Relaxed point defects in Ni4TiGeO8 (F-43m)

Each is one defect in a periodic cell, named by the atoms that it adds and removes. Nearby atoms may have rearranged, and its site needn't be the most stable one. Unless it was free, the lattice is the bulk crystal's, which may come from another functional.

One O vacancy (Ge8Ni32O63Ti8), relaxed in r2SCAN+U:
111
Lattice="-8.2976 0 -8.2976 0 -8.2976 8.2976 -8.2976 8.2976 0" pbc="T T T"
O -9.37 1.057 -7.241
O -11.383 3.092 -7.235
O -13.503 5.211 -7.235
O -15.537 7.224 -7.241
O -9.348 -1.051 -5.188
Ni -7.251 -1.024 -5.196
Ni -9.321 1.046 -5.196
O -7.267 1.03 -5.194
O -11.383 1.062 -5.204
O -13.488 3.107 -5.19
Ni -11.401 3.11 -5.188
O -9.357 3.098 -5.199
O -15.532 5.211 -5.204
Ni -13.485 5.194 -5.188
O -11.402 5.192 -5.185
O -13.497 7.237 -5.199
Ti -8.288 -4.143 -4.143
Ti -12.44 0.009 -4.143
O -9.354 -3.087 -3.087
O -11.384 -1.057 -3.087
Ni -9.334 -1.037 -3.104
O -7.25 -1.042 -3.105
O -9.339 1.047 -3.105
Ni -7.254 1.043 -3.128
O -13.503 1.062 -3.087
O -5.202 1.091 -3.098
O -15.532 3.092 -3.087
Ni -13.485 3.11 -3.102
O -11.402 3.111 -3.105
O -7.206 3.095 -3.098
O -13.483 5.192 -3.105
Ni -11.401 5.193 -3.103
O -9.348 5.207 -3.091
O -11.388 7.247 -3.091
Ge -6.221 -2.075 -2.074
Ge -10.372 2.076 -2.074
O -9.348 -5.189 -1.05
O -11.384 -3.087 -1.056
O -13.486 -1.051 -1.05
O -9.355 -1.058 -1.057
O -15.537 1.057 -1.072
O -7.237 1.06 -1.063
O -13.497 3.097 -1.059
O -5.204 3.093 -1.061
O -9.349 7.245 -1.051
Ni -7.252 -5.196 -1.024
Ni -9.333 -3.105 -1.036
O -7.25 -3.106 -1.041
Ni -11.402 -1.036 -1.036
O -5.187 -1.042 -1.041
Ni -3.102 -1.04 -1.04
Ni -13.493 1.045 -1.024
O -11.403 1.047 -1.041
Ni -5.194 1.042 -1.043
O -3.112 1.045 -1.046
O -9.339 3.11 -1.041
Ni -7.255 3.103 -1.043
O -11.388 5.207 -1.05
Ni -9.337 5.195 -1.04
O -7.252 5.185 -1.046
Ti -8.285 -8.285 0.013
Ti -4.151 -4.151 0.009
Ti -12.44 -4.143 0.01
Ti -8.295 0.001 0.002
Ni -9.32 -5.196 1.046
O -7.266 -5.195 1.03
O -9.339 -3.105 1.047
Ni -7.253 -3.13 1.044
Ni -13.493 -1.023 1.046
O -11.402 -1.042 1.047
Ni -5.194 -1.043 1.043
O -3.112 -1.047 1.045
O -13.492 1.031 1.03
Ni -11.427 1.044 1.044
O -5.191 1.042 1.042
Ni -3.107 1.043 1.044
Ni -9.34 3.103 1.044
O -7.255 3.106 1.042
O -9.344 5.185 1.045
Ni -7.254 5.19 1.044
O -5.201 -3.098 1.091
O -7.237 -1.065 1.06
O -9.362 1.06 1.06
O -11.395 3.095 1.091
Ge -10.372 -2.075 2.076
Ge -2.074 -2.075 2.072
Ge -6.222 2.075 2.076
Ge -6.114 -6.115 2.184
Ni -3.089 -5.175 3.12
O -7.205 -3.099 3.096
Ni -5.174 -3.089 3.12
O -3.117 -3.118 3.113
O -5.204 -1.064 3.095
O -9.339 -1.042 3.111
Ni -7.255 -1.043 3.103
Ni -9.34 1.042 3.103
O -7.255 1.041 3.106
O -11.396 1.092 3.096
O -9.361 3.093 3.095
Ti -4.151 -8.289 4.147
Ti -8.288 -4.151 4.147
Ni -5.177 -5.177 5.213
O -3.118 -5.185 5.18
O -5.185 -3.118 5.18
Ni -3.098 -3.099 5.201
Ni -9.337 -1.04 5.196
O -7.252 -1.047 5.185
O -9.344 1.045 5.185
Ni -7.254 1.043 5.191
Ge -2.075 -6.225 6.223
Ge -6.225 -2.075 6.223
